Relaxed crystal structures

KAu2Sn2 (I4/mmm), relaxed in r2SCAN:
{"group": "I4/mmm", "cell": {"a": 4.908, "c": 11.079}, "sites": [["K", "2a", 0, 0, 0], ["Au", "4d", 0, 0.5, 0.25], ["Sn", "4e", 0, 0, 0.3644]]}

NaAu2Sn2 (I4/mmm), relaxed in r2SCAN:
{"group": "I4/mmm", "cell": {"a": 4.715, "c": 11.307}, "sites": [["Na", "2a", 0, 0, 0], ["Au", "4d", 0, 0.5, 0.25], ["Sn", "4e", 0, 0, 0.3728]]}

RbAu4Sn2 (I422), relaxed in r2SCAN:
{"group": "I422", "cell": {"a": 5.67, "c": 12.382}, "sites": [["Rb", "2a", 0, 0, 0], ["Au", "8j", 0.1678, 0.6678, 0.25], ["Sn", "4e", 0, 0, 0.3865]]}

Sr3Au8Sn3 (Immm), relaxed in r2SCAN:
{"group": "Immm", "cell": {"a": 4.688, "b": 10.167, "c": 13.909}, "sites": [["Sr", "2a", 0, 0, 0], ["Sr", "4i", 0, 0, 0.2944], ["Sn", "2d", 0.5, 0, 0.5], ["Sn", "4h", 0, 0.2141, 0.5], ["Au", "8l", 0, 0.3656, 0.3366], ["Au", "8l", 0, 0.2876, 0.1383]]}

Sr3Au8Sn3 (C2/m), relaxed in r2SCAN:
{"group": "I2/m", "cell": {"a": 9.793, "b": 4.658, "c": 14.505, "beta": 90.96}, "sites": [["Sr", "2a", 0, 0, 0], ["Sr", "4i", -0.0438, 0, 0.2982], ["Sn", "2d", 0.5, 0, 0], ["Au", "4i", 0.1865, 0, 0.4901], ["Sn", "4i", 0.3457, 0, 0.327], ["Au", "4i", 0.6187, 0, 0.3571], ["Au", "4i", 0.2953, 0, 0.1362], ["Au", "4i", 0.7315, 0, 0.1166]]}

KAu3Sn2 (C2/c), relaxed in r2SCAN:
{"group": "C2/c", "cell": {"a": 11.401, "b": 8.083, "c": 7.837, "beta": 109.59}, "sites": [["K", "4a", 0, 0, 0], ["Au", "4c", 0.25, 0.25, 0], ["Au", "8f", 0.2338, 0.6854, 0.1537], ["Sn", "8f", 0.3673, 0.9693, 0.176]]}

NaAu3Sn2 (C2/c), relaxed in r2SCAN:
{"group": "C2/c", "cell": {"a": 10.201, "b": 8.695, "c": 7.783, "beta": 111.03}, "sites": [["Na", "4a", 0, 0, 0], ["Au", "4c", 0.25, 0.25, 0], ["Au", "8f", 0.2437, 0.6854, 0.1582], ["Sn", "8f", 0.3523, 0.9729, 0.1682]]}

KAu3Sn2 (Cmcm), relaxed in r2SCAN:
{"group": "Cmcm", "cell": {"a": 4.717, "b": 12.77, "c": 11.362}, "sites": [["K", "4c", 0, 0.4584, 0.25], ["Au", "4a", 0, 0, 0], ["Au", "8f", 0, 0.6167, 0.0231], ["Sn", "8f", 0, 0.1978, 0.1079]]}

RbAu3Sn2 (C2/c), relaxed in r2SCAN:
{"group": "C2/c", "cell": {"a": 11.803, "b": 7.883, "c": 7.85, "beta": 109.23}, "sites": [["Rb", "4a", 0, 0, 0], ["Au", "4c", 0.25, 0.25, 0], ["Au", "8f", 0.2323, 0.6852, 0.1529], ["Sn", "8f", 0.3713, 0.9684, 0.1784]]}

KAu3Sn2 (C2/m), relaxed in r2SCAN:
{"group": "C2/m", "cell": {"a": 8.844, "b": 10.231, "c": 7.398, "beta": 105.98}, "sites": [["K", "4i", 0.8366, 0, 0.2522], ["Au", "4g", 0, 0.259, 0], ["Au", "8j", 0.1011, 0.2736, 0.3865], ["Sn", "8j", 0.2995, 0.1464, 0.2175]]}

Rb3Au8Sn6 (C2/m), relaxed in r2SCAN:
{"group": "C2/m", "cell": {"a": 8.668, "b": 10.897, "c": 10.355, "beta": 104.19}, "sites": [["Rb", "2a", 0, 0, 0], ["Rb", "4i", 0.5604, 0, 0.3349], ["Au", "8j", 0.2952, 0.2572, 0.1393], ["Au", "8j", 0.3481, 0.2745, 0.416], ["Sn", "4g", 0, 0.3555, 0], ["Sn", "8j", 0.0826, 0.144, 0.3052]]}

RbAu3Sn2 (P-1), relaxed in r2SCAN:
{"group": "P-1", "cell": {"a": 4.738, "b": 6.887, "c": 6.968, "alpha": 58.61, "beta": 71.99, "gamma": 96.72}, "sites": [["Rb", "1g", 0, 0.5, 0.5], ["Au", "1a", 0, 0, 0], ["Au", "2i", 0.2154, 0.3688, 0.0375], ["Sn", "2i", 0.575, 0.1216, 0.2373]]}
